Relaxed structures: P42/nmc Zn3P2(101) on R-3c AlF3(0001)

1 cell of Zn3P2(101) on 6 of AlF3(0001), with [010] along [1-100]; the film is strained by +3.9% and +3.9% in the plane and −2.0% along its normal. The learned potential PET-MAD placed the film on the substrate, for up to three pairs of terminations. DFT then relaxed up to 6 Å on each side of the interface, with the rest of the substrate held and the rest of the film rigid, and the same atoms of each slab alone.

The interface (54 Al, 162 F, 64 P and 96 Zn atoms), relaxed in r2SCAN+rVV10:
376
Lattice="-7.1927 -4.1527 0 7.1927 -12.4581 0 0 0 60.48" pbc="T T F"
F 0.035 -11.056 7.827
F -2.363 -6.903 7.827
F -4.76 -2.751 7.827
F 5.12 -10.163 8.036
F 2.723 -6.011 8.036
F 0.325 -1.858 8.036
F 3.733 -12.381 8.425
F 1.335 -8.228 8.425
F -1.063 -4.075 8.425
Al 4.622 -11.204 9.212
Al 2.224 -7.052 9.212
Al -0.174 -2.899 9.212
Al 2.416 -15.195 9.437
Al 0.018 -11.042 9.437
Al -2.379 -6.89 9.437
F 0.893 -14.962 10.24
F 0.462 -12.523 10.228
F -1.505 -10.809 10.24
F -1.936 -8.37 10.228
F -3.902 -6.656 10.24
F -4.333 -4.217 10.228
F 3.281 -10.775 10.323
F 0.884 -6.622 10.323
F -1.514 -2.469 10.323
F 3.336 -14.095 10.386
F 5.352 -12.432 10.353
F 5.68 -10.008 10.412
F 0.938 -9.942 10.386
F 2.954 -8.279 10.353
F 3.282 -5.855 10.412
F -1.46 -5.789 10.386
F 0.557 -4.127 10.353
F 0.885 -1.702 10.412
Al -0.078 -13.872 11.366
Al 4.835 -13.799 11.391
Al -2.476 -9.719 11.366
Al 2.438 -9.647 11.391
Al -4.873 -5.567 11.366
Al 0.04 -5.494 11.391
F -0.477 -15.235 12.444
F 1.417 -13.566 12.377
F -0.941 -12.692 12.412
F 3.846 -12.714 12.43
F -2.875 -11.082 12.444
F 1.896 -11.063 12.407
F -0.981 -9.413 12.377
F 3.861 -9.424 12.444
F 1.448 -8.561 12.43
F -3.338 -8.539 12.412
F -5.273 -6.929 12.444
F -0.502 -6.91 12.407
F -3.378 -5.261 12.377
F 1.463 -5.271 12.444
F -5.736 -4.387 12.412
F -0.949 -4.408 12.43
F -2.9 -2.757 12.407
F -0.934 -1.119 12.444
Al -2.389 -12.459 13.478
Al 2.388 -12.455 13.455
Al -4.787 -8.306 13.478
Al -0.01 -8.302 13.455
Al -7.184 -4.154 13.478
Al -2.408 -4.149 13.455
F 0.957 -15.499 14.509
F 2.882 -13.842 14.509
F 0.957 -12.186 14.509
F 5.752 -12.186 14.509
F -1.441 -11.346 14.509
F 3.354 -11.346 14.509
F 0.485 -9.69 14.509
F 5.28 -9.69 14.509
F -1.441 -8.033 14.509
F 3.354 -8.033 14.509
F -3.839 -7.194 14.509
F 0.957 -7.194 14.509
F -1.913 -5.537 14.509
F 2.882 -5.537 14.509
F -3.839 -3.88 14.509
F 0.957 -3.88 14.509
F -1.441 -3.041 14.509
F 0.485 -1.384 14.509
Al 0 -11.074 15.549
Al 4.795 -11.074 15.549
Al -2.398 -6.921 15.549
Al 2.398 -6.921 15.549
Al -4.795 -2.768 15.549
Al 0 -2.768 15.549
F 1.441 -14.115 16.589
F -0.485 -12.458 16.589
F 4.311 -12.458 16.589
F 1.441 -10.801 16.589
F 6.236 -10.801 16.589
F -0.957 -9.962 16.589
F 3.839 -9.962 16.589
F -2.882 -8.305 16.589
F 1.913 -8.305 16.589
F -0.957 -6.649 16.589
F 3.839 -6.649 16.589
F -3.354 -5.809 16.589
F 1.441 -5.809 16.589
F -5.28 -4.153 16.589
F -0.484 -4.153 16.589
F -3.354 -2.496 16.589
F 1.441 -2.496 16.589
F -0.956 -1.657 16.589
Al 0 -13.842 17.628
Al -2.398 -9.69 17.628
Al 2.398 -9.69 17.628
Al -4.795 -5.537 17.628
Al 0 -5.537 17.628
Al -2.398 -1.384 17.628
F 0.484 -15.227 18.669
F -1.441 -13.57 18.669
F 3.354 -13.57 18.669
F 0.957 -12.731 18.669
F 5.752 -12.731 18.669
F -1.913 -11.074 18.669
F 2.882 -11.074 18.669
F -3.839 -9.417 18.669
F 0.957 -9.417 18.669
F -1.441 -8.578 18.669
F 3.354 -8.578 18.669
F -4.311 -6.921 18.669
F 0.485 -6.921 18.669
F -6.236 -5.264 18.669
F -1.441 -5.264 18.669
F -3.839 -4.425 18.669
F 0.957 -4.425 18.669
F -1.913 -2.768 18.669
Al 2.398 -12.458 19.709
Al 0 -8.305 19.709
Al 4.795 -8.305 19.709
Al -2.398 -4.153 19.709
Al 2.398 -4.153 19.709
Al 0 0 19.709
F 1.913 -13.842 20.749
F -0.957 -12.186 20.749
F 3.839 -12.186 20.749
F 1.441 -11.346 20.749
F 6.236 -11.346 20.749
F -0.484 -9.69 20.749
F 4.311 -9.69 20.749
F -3.354 -8.033 20.749
F 1.441 -8.033 20.749
F -0.957 -7.194 20.749
F 3.839 -7.194 20.749
F -2.882 -5.537 20.749
F 1.913 -5.537 20.749
F -5.752 -3.88 20.749
F -0.956 -3.88 20.749
F -3.354 -3.041 20.749
F 1.441 -3.041 20.749
F -0.484 -1.384 20.749
Al 0.004 -11.067 21.781
Al 4.795 -11.067 21.813
Al -2.402 -6.921 21.774
Al 2.396 -6.921 21.784
Al -4.797 -2.773 21.786
Al 0.001 -2.776 21.814
F 0.938 -14.994 22.825
F 3.341 -14.11 22.811
F 0.487 -12.447 22.804
F -1.466 -10.833 22.806
F -3.843 -9.912 22.785
F 0.93 -9.932 22.839
F -1.867 -8.313 22.774
F -3.863 -6.706 22.828
F 0.961 -6.628 22.792
F -1.471 -5.808 22.806
F -4.298 -4.17 22.812
F -1.441 -2.473 22.844
F -1.415 -14.123 22.89
F 5.251 -12.445 22.884
F 3.356 -10.763 22.862
F 2.883 -8.291 22.857
F -6.206 -5.843 22.893
F 0.442 -4.161 22.893
Al -2.383 -9.662 23.793
Al 4.741 -13.866 23.899
Al 0.086 -13.812 23.882
Al 2.352 -9.671 23.914
Al -0.058 -5.624 23.887
Al -4.713 -5.533 23.891
F 1.543 -13.533 24.777
F -2.998 -11.02 24.835
F -3.312 -8.488 24.817
F -0.417 -7.082 24.789
F -3.263 -5.342 24.849
F 1.862 -11.062 24.903
F -1.03 -9.496 24.908
F 1.425 -5.317 24.936
F -5.679 -4.405 24.945
F -2.917 -2.814 24.885
F -0.959 -1.124 24.934
F -0.463 -15.149 25.028
F 3.844 -12.813 25.001
F -0.899 -12.688 24.97
F 3.84 -9.421 24.986
F 1.491 -8.521 24.976
F -0.978 -4.619 25.011
F -5.288 -6.865 25.096
Al -2.401 -12.366 25.753
Al -4.752 -8.36 25.763
Al -7.162 -4.16 25.797
Al -0.037 -8.479 26.029
Al -2.394 -4.074 26.045
Al 2.446 -12.294 26.065
F 3.509 -11.314 26.931
F 0.495 -9.781 26.92
F -1.288 -3.17 26.935
F -3.7 -4.371 27.039
F 1.431 -13.039 27.138
F -0.984 -7.544 27.06
F -4.374 -8.947 27.222
F -2.381 -11.865 27.282
F -7.135 -4.238 27.398
Zn 3.943 -11.333 29.419
Zn -0.976 -7.276 29.353
Zn -0.789 -3.037 29.374
Zn -0.858 -11.255 29.51
P 1.582 -7.207 29.509
Zn -4.282 -5.172 29.467
Zn 2.813 -5.002 29.58
P 5.149 -13.422 29.702
P 1.584 -2.989 29.692
Zn 0.504 -13.529 29.815
P -2.051 -9.295 29.777
P -1.897 -5.128 29.778
P 1.65 -15.573 29.91
P 1.572 -11.344 29.899
P 5.249 -9.331 29.864
Zn 0.989 -9.193 30.809
Zn 3.667 -7.715 30.764
Zn -3.567 -2.277 30.838
Zn -0.089 -0.29 30.771
Zn 0.476 -5.634 30.895
Zn -2.113 -9.083 32.129
Zn -5.391 -6.911 32.106
Zn 1.869 -11.894 32.211
Zn 5.534 -9.829 32.198
Zn -2.339 -5.196 32.165
Zn 1.589 -15.513 32.536
Zn 5.159 -13.368 32.618
P 3.989 -11.362 33.048
P 0.335 -9.274 33.047
P 4 -7.17 33.025
P 0.39 -1.057 33.04
P 0.433 -13.498 33.124
P -3.219 -7.216 33.054
P 0.431 -5.16 33.106
P -3.11 -3.105 33.056
Zn 2.567 -8.915 33.911
Zn -0.432 -7.233 33.95
Zn -0.671 -3.277 33.928
Zn -0.952 -11.114 33.983
Zn 2.629 -5.447 33.959
Zn 4.139 -11.584 35.337
Zn 0.607 -13.786 35.406
Zn -3.343 -6.972 35.389
Zn -6.643 -4.811 35.368
Zn -3.59 -3.008 35.359
P 2.755 -9.248 36.228
P -4.431 -5.064 36.224
P -0.805 -3.04 36.221
P 2.839 -13.368 36.284
P -0.8 -11.402 36.302
P 6.339 -11.37 36.281
P -0.863 -7.216 36.289
P 2.844 -5.062 36.295
Zn 1.586 -7.177 36.736
Zn -1.959 -9.338 36.77
Zn 1.464 -11.111 36.896
Zn 5.011 -9.067 36.898
Zn -1.684 -5.08 37.087
Zn 1.386 -3.306 37.099
Zn -1.867 -1.195 37.191
Zn -4.551 -4.903 38.521
Zn -0.603 -15.255 38.621
Zn 2.464 -13.472 38.621
Zn -0.679 -7.443 38.819
Zn 2.962 -5.335 38.82
Zn 2.753 -9.212 38.944
Zn -0.801 -11.377 38.977
P 1.651 -11.334 39.423
P 5.143 -9.335 39.421
P 1.587 -7.157 39.411
P -2.053 -5.178 39.425
P 1.646 -3.028 39.436
P 1.596 -15.508 39.493
P 5.222 -13.482 39.489
P -1.97 -9.308 39.483
Zn 4.124 -11.582 40.324
Zn 0.169 -4.761 40.308
Zn -2.83 -3.079 40.346
Zn -3.35 -6.961 40.379
Zn 0.231 -1.293 40.355
Zn 1.741 -7.431 41.733
Zn 1.452 -15.277 41.785
Zn -1.848 -13.116 41.764
Zn 1.205 -11.313 41.755
Zn -1.791 -9.632 41.802
P 0.363 -13.368 42.62
P 3.989 -11.345 42.617
P 0.357 -5.095 42.624
P 0.441 -9.214 42.681
P -3.198 -7.248 42.699
P 3.941 -7.217 42.677
P -3.261 -3.062 42.685
P 0.446 -0.908 42.692
Zn -0.812 -3.023 43.132
Zn -4.358 -5.185 43.166
Zn -0.934 -6.957 43.292
Zn 2.613 -4.914 43.294
Zn 3.11 -13.384 43.483
Zn 6.18 -11.611 43.495
Zn 2.928 -9.5 43.587
Zn 0.243 -13.207 44.918
Zn -3.001 -11.102 45.017
Zn 0.066 -9.318 45.017
Zn -3.077 -3.29 45.215
Zn 0.564 -1.181 45.217
Zn 0.355 -5.059 45.341
Zn -3.199 -7.224 45.373
P 2.742 -13.483 45.822
P 6.44 -11.332 45.833
P -0.747 -7.18 45.819
P 2.745 -5.181 45.818
P -0.811 -3.003 45.807
P -0.802 -11.354 45.889
P 2.824 -9.329 45.885
P -4.369 -5.154 45.879
Zn 4.964 -13.066 46.704
Zn 1.965 -11.384 46.743
Zn 1.726 -7.428 46.721
Zn 1.444 -15.265 46.775
Zn 5.026 -9.598 46.752
Zn -0.657 -3.277 48.13
Zn -0.946 -11.123 48.182
Zn -4.246 -8.962 48.161
Zn -1.194 -7.159 48.152
Zn -4.189 -5.479 48.199
P -2.027 -9.227 48.931
P 5.15 -13.37 49.019
P 1.485 -11.296 49.042
P 1.601 -15.528 49.068
P 5.196 -9.149 49.05
P 1.56 -7.143 49.056
P -1.94 -5.103 49.067
P 1.565 -3.098 49.063
Zn 3.97 -11.316 49.536
Zn 0.438 -13.504 49.559
Zn 0.706 -9.191 49.924
Zn 3.753 -7.433 49.936
Zn -3.456 -2.589 49.883
Zn 0.116 -0.528 49.88
Zn 0.48 -5.279 50.068
Zn -2.269 -8.818 51.118
Zn 1.942 -12.018 51.281
Zn 5.594 -9.914 51.288
Zn -5.241 -6.665 51.292
Zn -2.639 -5.168 51.298
Zn 5.095 -13.28 51.939
P 3.923 -11.235 52.229
P 0.356 -0.981 52.248
P 0.397 -13.428 52.305
P 0.324 -9.277 52.311
P 4.021 -7.142 52.317
P -3.178 -3.023 52.252
Zn 2.69 -9.107 52.512
P -3.193 -7.216 52.53
P 0.385 -5.111 52.462
Zn 1.599 -15.518 52.565
Zn -0.813 -11.343 52.591
Zn -0.685 -7.17 52.631
Zn 2.704 -5.21 52.627
Zn -0.765 -3.107 52.683

The strained slab of P42/nmc Zn3P2(101) alone (64 P and 96 Zn atoms), relaxed in r2SCAN+rVV10:
160
Lattice="-7.1927 -4.1527 0 7.1927 -12.4581 0 0 0 38.4" pbc="T T F"
Zn -0.854 -11.248 7.586
Zn -0.912 -7.198 7.625
Zn 2.865 -5.021 7.613
Zn 3.993 -11.336 7.716
P 1.591 -7.176 7.697
Zn -4.32 -5.249 7.707
Zn -0.781 -3.075 7.653
P -2.005 -9.251 7.796
P 5.195 -13.424 7.885
P -1.96 -5.114 7.917
P 1.576 -3.075 7.912
P 1.648 -15.583 8.005
P 1.577 -11.36 7.973
P 5.218 -9.253 7.975
Zn 0.468 -13.541 8.215
Zn 1.035 -9.227 8.948
Zn -3.552 -2.334 8.941
Zn -0.034 -0.304 8.937
Zn 3.641 -7.718 8.956
Zn 0.679 -5.574 9.123
Zn -2.113 -9.082 10.182
Zn 1.869 -11.851 10.341
Zn 5.505 -9.752 10.342
Zn -5.364 -6.931 10.296
Zn -2.332 -5.182 10.301
Zn 1.616 -15.528 10.683
Zn 5.164 -13.361 10.697
P 0.446 -13.493 11.239
P 4.001 -11.345 11.175
P 0.337 -9.269 11.176
P -3.177 -7.223 11.195
P 4.016 -7.138 11.186
P -3.104 -3.088 11.202
P 0.403 -1.064 11.198
P 0.422 -5.152 11.304
Zn -0.947 -11.098 12.123
Zn 2.572 -8.899 12.052
Zn -0.427 -7.217 12.091
Zn 2.634 -5.431 12.1
Zn -0.666 -3.261 12.069
Zn 0.612 -13.77 13.547
Zn 4.144 -11.569 13.478
Zn -3.338 -6.956 13.53
Zn -6.638 -4.795 13.509
Zn -3.585 -2.992 13.5
P 2.844 -13.352 14.425
P -0.795 -11.386 14.443
P 6.344 -11.355 14.421
P 2.76 -9.232 14.369
P -0.858 -7.2 14.43
P -4.426 -5.048 14.365
P 2.849 -5.046 14.436
P -0.8 -3.024 14.362
Zn -1.954 -9.322 14.91
Zn 1.591 -7.161 14.877
Zn 1.469 -11.095 15.037
Zn 5.016 -9.051 15.039
Zn -1.679 -5.064 15.228
Zn 1.391 -3.29 15.24
Zn -1.862 -1.18 15.332
Zn -4.546 -4.887 16.662
Zn -0.598 -15.239 16.762
Zn 2.469 -13.456 16.762
Zn -0.674 -7.428 16.959
Zn 2.967 -5.319 16.961
Zn -0.796 -11.361 17.117
Zn 2.758 -9.196 17.085
P 1.601 -15.492 17.634
P 5.227 -13.467 17.63
P 1.656 -11.318 17.564
P -1.966 -9.292 17.624
P 5.148 -9.319 17.562
P 1.592 -7.141 17.552
P -2.047 -5.163 17.566
P 1.651 -3.012 17.577
Zn 0.174 -4.745 18.449
Zn 4.129 -11.566 18.465
Zn -3.345 -6.945 18.52
Zn -2.825 -3.063 18.487
Zn 0.236 -1.277 18.496
Zn 1.457 -15.261 19.926
Zn -1.843 -13.1 19.905
Zn 1.21 -11.297 19.896
Zn -1.786 -9.616 19.943
Zn 1.746 -7.415 19.874
P 0.368 -13.353 20.761
P 3.994 -11.329 20.758
P 0.446 -9.198 20.822
P -3.193 -7.232 20.84
P 3.946 -7.201 20.818
P 0.362 -5.079 20.765
P -3.256 -3.047 20.826
P 0.451 -0.892 20.833
Zn -4.353 -5.169 21.307
Zn -0.807 -3.007 21.273
Zn -0.929 -6.941 21.433
Zn 2.618 -4.898 21.435
Zn 3.115 -13.368 21.624
Zn 6.185 -11.595 21.636
Zn 2.933 -9.484 21.728
Zn 0.248 -13.191 23.058
Zn -2.996 -11.086 23.158
Zn 0.071 -9.302 23.158
Zn -3.072 -3.274 23.356
Zn 0.569 -1.165 23.358
Zn -3.194 -7.208 23.514
Zn 0.36 -5.043 23.482
P -0.806 -2.987 23.948
P 2.747 -13.467 23.963
P -0.797 -11.338 24.03
P 6.445 -11.317 23.974
P 2.829 -9.313 24.026
P -0.742 -7.164 23.96
P 2.75 -5.165 23.959
P -4.364 -5.138 24.02
Zn 4.969 -13.05 24.845
Zn 1.449 -15.249 24.916
Zn 1.97 -11.368 24.884
Zn 5.031 -9.582 24.893
Zn 1.731 -7.412 24.862
Zn -0.942 -11.107 26.323
Zn -4.241 -8.946 26.302
Zn -1.189 -7.143 26.293
Zn -4.184 -5.463 26.34
Zn -0.652 -3.261 26.271
P -2.022 -9.211 27.072
P 1.606 -15.513 27.209
P 5.155 -13.354 27.16
P 1.49 -11.28 27.183
P 5.201 -9.133 27.191
P 1.565 -7.127 27.197
P -1.935 -5.087 27.208
P 1.57 -3.082 27.204
Zn 0.443 -13.488 27.699
Zn 3.975 -11.301 27.677
Zn -3.451 -2.573 28.024
Zn 0.121 -0.512 28.021
Zn 0.711 -9.175 28.065
Zn 3.758 -7.417 28.076
Zn 0.485 -5.263 28.209
Zn -2.264 -8.802 29.259
Zn 1.947 -12.002 29.422
Zn 5.599 -9.898 29.429
Zn -5.236 -6.649 29.433
Zn -2.634 -5.152 29.439
Zn 5.1 -13.264 30.08
P 0.402 -13.412 30.446
P 3.928 -11.22 30.37
P -3.173 -3.007 30.393
P 0.361 -0.965 30.389
P 0.328 -9.261 30.452
P 4.026 -7.126 30.458
P 0.39 -5.095 30.603
Zn 1.604 -15.502 30.706
Zn -0.808 -11.327 30.732
Zn 2.695 -9.091 30.653
P -3.188 -7.2 30.671
Zn -0.68 -7.154 30.772
Zn 2.709 -5.194 30.768
Zn -0.76 -3.091 30.824

The interface (54 Al, 162 F, 64 P and 96 Zn atoms), relaxed in r2SCAN+rVV10:
376
Lattice="-7.1927 -4.1527 0 7.1927 -12.4581 0 0 0 60.48" pbc="T T F"
F 0.035 -11.056 7.753
F -2.363 -6.903 7.753
F -4.76 -2.751 7.753
F 5.12 -10.163 7.962
F 2.723 -6.011 7.962
F 0.325 -1.858 7.962
F 3.733 -12.381 8.351
F 1.335 -8.228 8.351
F -1.063 -4.075 8.351
Al 4.622 -11.204 9.138
Al 2.224 -7.052 9.138
Al -0.174 -2.899 9.138
Al 2.416 -15.195 9.363
Al 0.018 -11.042 9.363
Al -2.379 -6.89 9.363
F 0.893 -14.962 10.166
F 0.462 -12.523 10.154
F -1.505 -10.809 10.166
F 3.281 -10.775 10.249
F -1.936 -8.37 10.154
F -3.902 -6.656 10.166
F 0.884 -6.622 10.249
F -4.333 -4.217 10.154
F -1.514 -2.469 10.249
F 3.336 -14.095 10.312
F 5.352 -12.432 10.279
F 5.68 -10.008 10.338
F 0.938 -9.942 10.312
F 2.954 -8.279 10.279
F 3.282 -5.855 10.338
F -1.46 -5.789 10.312
F 0.557 -4.127 10.279
F 0.885 -1.702 10.338
Al -0.078 -13.872 11.292
Al 4.835 -13.799 11.317
Al -2.476 -9.719 11.292
Al 2.438 -9.647 11.317
Al -4.873 -5.567 11.292
Al 0.04 -5.494 11.317
F 1.417 -13.566 12.303
F -0.941 -12.692 12.338
F 1.896 -11.063 12.334
F -0.981 -9.413 12.303
F -3.338 -8.539 12.338
F -0.502 -6.91 12.334
F -3.378 -5.261 12.303
F -5.736 -4.387 12.338
F -2.9 -2.757 12.334
F -0.477 -15.235 12.371
F 3.846 -12.714 12.356
F -2.875 -11.082 12.371
F 3.861 -9.424 12.37
F 1.448 -8.561 12.356
F -5.273 -6.929 12.371
F 1.463 -5.271 12.37
F -0.949 -4.408 12.356
F -0.934 -1.119 12.37
Al -2.389 -12.459 13.404
Al 2.388 -12.455 13.381
Al -4.787 -8.306 13.404
Al -0.01 -8.302 13.381
Al -7.184 -4.154 13.404
Al -2.408 -4.149 13.381
F 0.957 -15.499 14.435
F 2.882 -13.842 14.435
F 0.957 -12.186 14.435
F 5.752 -12.186 14.435
F -1.441 -11.346 14.435
F 3.354 -11.346 14.435
F 0.485 -9.69 14.435
F 5.28 -9.69 14.435
F -1.441 -8.033 14.435
F 3.354 -8.033 14.435
F -3.839 -7.194 14.435
F 0.957 -7.194 14.435
F -1.913 -5.537 14.435
F 2.882 -5.537 14.435
F -3.839 -3.88 14.435
F 0.957 -3.88 14.435
F -1.441 -3.041 14.435
F 0.485 -1.384 14.435
Al 0 -11.074 15.475
Al 4.795 -11.074 15.475
Al -2.398 -6.921 15.475
Al 2.398 -6.921 15.475
Al -4.795 -2.768 15.475
Al 0 -2.768 15.475
F 1.441 -14.115 16.515
F -0.485 -12.458 16.515
F 4.311 -12.458 16.515
F 1.441 -10.801 16.515
F 6.236 -10.801 16.515
F -0.957 -9.962 16.515
F 3.839 -9.962 16.515
F -2.882 -8.305 16.515
F 1.913 -8.305 16.515
F -0.957 -6.649 16.515
F 3.839 -6.649 16.515
F -3.354 -5.809 16.515
F 1.441 -5.809 16.515
F -5.28 -4.153 16.515
F -0.484 -4.153 16.515
F -3.354 -2.496 16.515
F 1.441 -2.496 16.515
F -0.956 -1.657 16.515
Al 0 -13.842 17.555
Al -2.398 -9.69 17.555
Al 2.398 -9.69 17.555
Al -4.795 -5.537 17.555
Al 0 -5.537 17.555
Al -2.398 -1.384 17.555
F 0.484 -15.227 18.595
F -1.441 -13.57 18.595
F 3.354 -13.57 18.595
F 0.957 -12.731 18.595
F 5.752 -12.731 18.595
F -1.913 -11.074 18.595
F 2.882 -11.074 18.595
F -3.839 -9.417 18.595
F 0.957 -9.417 18.595
F -1.441 -8.578 18.595
F 3.354 -8.578 18.595
F -4.311 -6.921 18.595
F 0.485 -6.921 18.595
F -6.236 -5.264 18.595
F -1.441 -5.264 18.595
F -3.839 -4.425 18.595
F 0.957 -4.425 18.595
F -1.913 -2.768 18.595
Al 2.398 -12.458 19.635
Al 0 -8.305 19.635
Al 4.795 -8.305 19.635
Al -2.398 -4.153 19.635
Al 2.398 -4.153 19.635
Al 0 0 19.635
F 1.913 -13.842 20.675
F -0.957 -12.186 20.675
F 3.839 -12.186 20.675
F 1.441 -11.346 20.675
F 6.236 -11.346 20.675
F -0.484 -9.69 20.675
F 4.311 -9.69 20.675
F -3.354 -8.033 20.675
F 1.441 -8.033 20.675
F -0.957 -7.194 20.675
F 3.839 -7.194 20.675
F -2.882 -5.537 20.675
F 1.913 -5.537 20.675
F -5.752 -3.88 20.675
F -0.956 -3.88 20.675
F -3.354 -3.041 20.675
F 1.441 -3.041 20.675
F -0.484 -1.384 20.675
Al 2.38 -15.215 21.697
Al 0.015 -11.06 21.724
Al 4.799 -11.058 21.719
Al -2.393 -6.954 21.717
Al 2.41 -6.931 21.729
Al -0.003 -2.768 21.728
F 0.933 -14.936 22.732
F 3.329 -14.087 22.711
F -1.444 -14.04 22.715
F 5.306 -12.458 22.747
F -1.463 -10.897 22.737
F -1.951 -8.357 22.748
F -3.859 -6.675 22.731
F -1.44 -5.819 22.718
F -4.313 -4.127 22.728
F 0.553 -12.438 22.757
F 3.406 -10.765 22.801
F 1.002 -9.976 22.771
F 2.891 -8.305 22.772
F 0.971 -6.647 22.789
F -6.226 -5.798 22.778
F 0.494 -4.162 22.783
F -1.445 -2.482 22.789
F 3.364 -5.876 22.856
Al -0.023 -13.766 23.772
Al 4.713 -13.817 23.782
Al -0.036 -5.576 23.796
Al -4.722 -5.51 23.761
Al -2.326 -9.805 23.859
Al 2.44 -9.66 23.864
F -0.788 -9.446 24.618
F -0.567 -15.22 24.686
F 3.787 -12.661 24.746
F -3.276 -5.226 24.71
F 1.433 -13.708 24.85
F -5.285 -6.873 24.833
F -0.611 -6.937 24.802
F -0.977 -4.487 24.806
F -3.012 -2.719 24.838
F -0.896 -12.675 24.872
F 2.001 -11.052 24.891
F -3.272 -8.607 24.879
F 1.429 -8.601 24.885
F -5.71 -4.419 24.854
F -1.038 -1.127 24.898
F 3.789 -9.27 24.976
F 1.403 -5.273 24.965
F -2.721 -11.043 25.11
Al 7.156 -12.395 25.589
Al -4.741 -8.271 25.704
Al -0.058 -8.289 25.83
Al 2.283 -12.527 25.873
Al -2.325 -3.994 25.873
Al -2.239 -12.622 26.178
F 5.417 -10.03 26.671
F -1.218 -3.049 26.725
F 0.961 -12.05 26.833
F -1.132 -8.912 26.937
F 0.81 -7.287 26.894
F 3.254 -13.341 26.981
F -3.286 -4.691 27.052
F 0.167 -16.295 27.169
F -4.464 -7.79 27.22
P -2.399 -11.851 28.569
Zn 0.173 -11.661 28.92
Zn 0.132 -7.624 28.962
Zn 3.606 -9.785 29.065
Zn 3.611 -13.622 29.187
Zn -0.04 -3.057 29.203
P 1.29 -9.627 29.315
P 1.185 -5.262 29.312
Zn -3.436 -5.087 29.258
Zn 0.147 -15.843 29.358
P -2.176 -7.147 29.417
P 4.949 -11.66 29.534
P -5.761 -5.405 29.527
P 1.236 -13.739 29.579
P -2.308 -3.098 29.636
Zn 2.981 -6.736 30.004
Zn -1.238 -13.522 30.243
Zn -4.676 -7.658 30.272
Zn -0.811 -5.504 30.579
Zn -2.216 -8.001 31.513
Zn 1.263 -9.87 31.617
Zn 4.698 -11.914 31.817
Zn -5.946 -4.951 31.794
Zn 1.666 -13.578 31.865
Zn -2.46 -2.688 31.883
P 2.742 -7.333 32.451
P -1.048 -13.492 32.597
P 2.549 -11.517 32.71
P -4.45 -7.356 32.684
P -0.814 -9.268 32.833
P -4.626 -3.222 32.79
P -0.923 -1.067 32.802
P -0.919 -5.181 32.88
Zn 0.433 -7.169 33.12
Zn -3.52 -9.507 33.341
Zn 0.393 -3.286 33.347
Zn -3.255 -5.388 33.36
Zn -0.145 -11.501 33.563
Zn 3.977 -9.12 33.55
Zn 0.057 -15.373 33.654
Zn 2.697 -11.692 34.985
Zn -4.295 -3.096 35.085
Zn -1.216 -1.331 35.085
Zn -1.113 -9.121 35.284
Zn 2.433 -7.067 35.282
Zn -4.576 -7.364 35.408
Zn -1.035 -5.207 35.44
P 0.226 -11.415 35.9
P -3.379 -9.402 35.875
P 3.707 -9.39 35.889
P 0.172 -7.254 35.946
P -3.487 -5.233 35.885
P 0.229 -3.105 35.886
P 0.153 -15.549 35.952
P 3.779 -13.523 35.956
Zn 1.021 -13.507 36.819
Zn -2.013 -11.827 36.771
Zn 5.137 -11.113 36.81
Zn 1.515 -9.622 36.843
Zn -5.943 -4.992 36.788
Zn 3.907 -13.764 38.249
Zn -3.539 -9.131 38.197
Zn -3.064 -5.244 38.228
Zn 0.024 -3.502 38.219
Zn -0.019 -6.937 38.266
P -2.208 -11.498 39.088
P 4.936 -11.495 39.149
P -2.254 -7.333 39.141
P -5.804 -5.227 39.081
P 1.459 -5.212 39.144
P -2.177 -3.203 39.084
P 1.462 -13.514 39.155
P 1.342 -9.347 39.162
Zn -0.998 -13.546 39.596
Zn 2.55 -11.383 39.63
Zn -0.923 -9.635 39.758
Zn 2.727 -7.532 39.756
Zn -0.817 -0.816 39.947
Zn -4.939 -3.197 39.959
Zn -4.738 -7.069 40.051
Zn -2.098 -3.387 41.381
Zn -1.897 -7.25 41.481
Zn 1.182 -5.485 41.481
Zn 1.285 -13.275 41.68
Zn 4.831 -11.221 41.679
Zn -2.178 -11.518 41.804
Zn 1.363 -9.36 41.837
P -0.981 -13.555 42.271
P 2.571 -11.408 42.343
P -1.089 -9.387 42.281
P 2.627 -7.259 42.283
P -4.641 -7.244 42.349
P -4.568 -3.111 42.296
P -1.087 -1.085 42.286
P -1.015 -5.219 42.353
Zn 0.385 -15.981 43.168
Zn 3.914 -13.776 43.239
Zn -3.544 -9.146 43.184
Zn -3.773 -5.203 43.215
Zn 0.342 -2.808 43.206
Zn -1.141 -13.284 44.593
Zn -0.666 -9.398 44.624
Zn 2.422 -7.656 44.616
Zn -0.888 -5.46 44.645
Zn 2.379 -11.09 44.662
P 0.19 -15.652 45.484
P 0.144 -11.486 45.537
P -3.406 -9.381 45.477
P 3.857 -9.366 45.541
P 0.221 -7.356 45.48
P 0.141 -3.19 45.545
P 3.741 -13.5 45.559
P -3.333 -5.21 45.552
Zn -5.793 -5.242 45.992
Zn -2.245 -3.078 46.026
Zn 1.475 -13.788 46.154
Zn 5.125 -11.686 46.152
Zn 1.581 -4.97 46.343
Zn -2.34 -11.223 46.447
Zn -2.541 -7.35 46.355
Zn 0.3 -7.541 47.778
Zn 0.502 -11.403 47.878
Zn 3.58 -9.639 47.878
Zn -3.51 -4.971 48.077
Zn 0.036 -2.917 48.075
Zn 0.213 -15.653 48.188
Zn 3.777 -13.529 48.187
P -5.781 -5.245 48.548
P 1.309 -13.524 48.703
P 5.017 -11.391 48.705
P 1.384 -9.373 48.666
P -2.16 -7.268 48.675
P 1.335 -5.249 48.666
P -2.213 -11.45 48.755
P -2.224 -3.104 48.758
Zn -1.386 -9.383 49.644
Zn -4.367 -7.727 49.614
Zn 2.765 -6.992 49.63
Zn -1.117 -13.348 49.703
Zn -0.859 -5.477 49.664
Zn -6.004 -4.887 50.8
Zn 2.125 -13.567 50.94
Zn 4.638 -12.114 50.939
Zn 1.572 -9.691 50.895
Zn -2.524 -2.611 51.041
P -4.571 -7.369 51.937
P -0.962 -9.347 51.984
P 2.528 -7.338 51.976
P -1.029 -5.2 51.993
P -4.687 -3.266 52.036
P -0.873 -1.061 52.03
P -1.018 -13.521 52.075
P 2.582 -11.456 52.132
Zn -3.373 -9.45 52.132
Zn -3.356 -5.376 52.107
Zn 0.284 -3.269 52.103
Zn 0.06 -11.465 52.232
Zn 3.857 -9.277 52.238
Zn 0.15 -7.243 52.161
Zn 0.126 -15.496 52.39
